Relaxed structures: Im-3m Na(110) on P-3m1 Zr5Te6(10-11)

12 cells of Na(110) on 1 of Zr5Te6(10-11), with [1-10] along [1-210]; the film is strained by −0.5% and −0.9% in the plane and +0.9% along its normal. The learned potential PET-MAD placed the film on the substrate, for up to three pairs of terminations. DFT then relaxed up to 6 Å on each side of the interface, with the rest of the substrate held and the rest of the film rigid, and the same atoms of each slab alone.

The interface (Na48Te36Zr30), relaxed in r2SCAN+rVV10:
114
Lattice="11.7704 0 0 5.8852 12.4363 0 0 0 35.84" pbc="T T F"
Te 4.185 8.753 6.756
Te 11.543 3.152 7.099
Te 3.832 3.255 7.125
Zr 4.111 6.024 7.551
Zr 1.83 1.603 8.343
Zr 9.852 1.414 8.515
Te 5.936 11.714 8.606
Te 9.812 11.825 8.565
Te 13.706 11.711 8.668
Te 13.442 6.123 8.87
Te 9.726 6.208 8.867
Zr 14.302 8.924 9.164
Zr 5.75 8.875 9.275
Zr 9.555 9.119 9.414
Te 6.046 5.898 9.454
Zr 3.522 4.116 9.963
Zr 8.315 4.049 10.088
Zr 11.678 4.05 10.064
Te 5.922 2.256 10.466
Zr 7.941 11.446 10.794
Zr 15.715 11.365 10.79
Te 11.864 8.867 11.007
Zr 11.676 11.828 10.951
Te 1.906 2.028 11.084
Te 9.916 1.962 11.208
Te 4.053 8.533 11.512
Te 7.728 8.605 11.468
Zr 10.038 6.598 11.727
Zr 13.53 6.571 11.736
Te 3.958 4.952 12.764
Te 7.813 4.952 12.764
Zr 4.279 2.041 12.941
Zr 7.492 2.041 12.941
Te 5.885 11.834 12.925
Te 11.77 4.684 12.957
Te 13.713 11.569 13.042
Te 9.784 11.566 13.106
Zr 7.557 9.922 14.201
Zr 15.93 9.956 14.178
Te 9.883 7.944 14.371
Te 13.604 8.002 14.378
Te 1.849 2.164 14.666
Te 9.877 2.078 14.777
Zr 5.985 4.731 14.904
Te 5.781 7.669 15.043
Zr 9.727 5.125 15.081
Zr 13.692 5.197 15.059
Te 5.877 1.827 15.334
Zr 0.049 0.044 15.794
Zr 3.453 0.107 15.815
Zr 14.134 12.398 15.834
Te 11.625 10.67 16.387
Zr 8.187 7.421 16.544
Zr 11.804 7.637 16.585
Zr 15.058 7.68 16.799
Te 7.924 10.374 17.011
Te 15.932 10.436 17.029
Te 11.736 4.745 17.231
Te 3.873 4.787 17.152
Te 7.861 4.615 17.307
Zr 1.828 2.55 17.403
Zr 10.01 2.44 17.512
Na 5.253 2.308 18.294
Zr 13.477 10.216 18.366
Te 7.867 0.751 18.629
Te 11.891 0.725 18.773
Na 10.06 9.385 19.113
Te 13.2 7.508 19.158
Na 6.133 6.394 19.324
Na 9.969 6.106 19.365
Na 6.397 10.03 19.592
Na 2.981 0.248 19.675
Na 3.019 4.954 20.193
Na 7.92 3.307 20.426
Na 11.77 3.231 20.57
Na 15.511 8.62 20.757
Na 15.636 12.37 20.817
Na 12 12.008 20.859
Na 12.218 8.628 22.11
Na 3.318 2.561 22.809
Na 9.105 6.765 22.924
Na 6.13 4.812 23.095
Na 9.441 10.83 23.088
Na 0.492 0.402 23.232
Na 6.271 8.997 23.193
Na 12.245 4.909 23.428
Na 9.445 2.765 23.453
Na 14.763 10.799 23.549
Na 6.396 0.994 23.634
Na 3.359 6.785 23.57
Na 3.327 0.644 26.325
Na 9.212 0.644 26.325
Na 6.27 2.716 26.325
Na 12.155 2.716 26.325
Na 3.327 4.789 26.325
Na 9.212 4.789 26.325
Na 6.27 6.862 26.325
Na 12.155 6.862 26.325
Na 9.212 8.934 26.325
Na 15.098 8.934 26.325
Na 6.27 11.007 26.325
Na 12.155 11.007 26.325
Na 0.385 0.648 29.307
Na 6.27 0.648 29.307
Na 3.327 2.72 29.307
Na 9.213 2.72 29.307
Na 6.27 4.793 29.307
Na 12.155 4.793 29.307
Na 3.327 6.866 29.307
Na 9.213 6.866 29.307
Na 6.27 8.938 29.307
Na 12.155 8.938 29.307
Na 9.213 11.011 29.307
Na 15.098 11.011 29.307

The strained slab of Im-3m Na(110) alone (Na48), relaxed in r2SCAN+rVV10:
48
Lattice="11.7704 0 0 5.8852 12.4363 0 0 0 22.4" pbc="T T F"
Na 3.316 0.648 6.726
Na 9.201 0.648 6.726
Na 6.259 2.72 6.726
Na 12.144 2.72 6.726
Na 3.316 4.793 6.726
Na 9.201 4.793 6.726
Na 6.258 6.866 6.726
Na 12.144 6.866 6.726
Na 9.201 8.939 6.726
Na 15.086 8.939 6.726
Na 6.259 11.011 6.726
Na 12.144 11.011 6.726
Na 0.373 0.648 9.711
Na 6.259 0.648 9.711
Na 3.316 2.72 9.711
Na 9.201 2.72 9.711
Na 6.259 4.793 9.711
Na 12.144 4.793 9.711
Na 3.316 6.866 9.711
Na 9.201 6.866 9.711
Na 6.259 8.939 9.711
Na 12.144 8.939 9.711
Na 9.201 11.011 9.711
Na 15.086 11.011 9.711
Na 3.317 0.642 12.692
Na 9.202 0.642 12.692
Na 6.26 2.715 12.692
Na 12.145 2.715 12.692
Na 3.317 4.788 12.692
Na 9.202 4.788 12.692
Na 6.26 6.861 12.692
Na 12.145 6.861 12.692
Na 9.202 8.933 12.692
Na 15.087 8.933 12.692
Na 6.26 11.006 12.692
Na 12.145 11.006 12.692
Na 0.375 0.646 15.674
Na 6.26 0.646 15.674
Na 3.317 2.719 15.674
Na 9.202 2.719 15.674
Na 6.26 4.792 15.674
Na 12.145 4.792 15.674
Na 3.317 6.865 15.674
Na 9.202 6.865 15.674
Na 6.26 8.937 15.674
Na 12.145 8.937 15.674
Na 9.202 11.01 15.674
Na 15.088 11.01 15.674
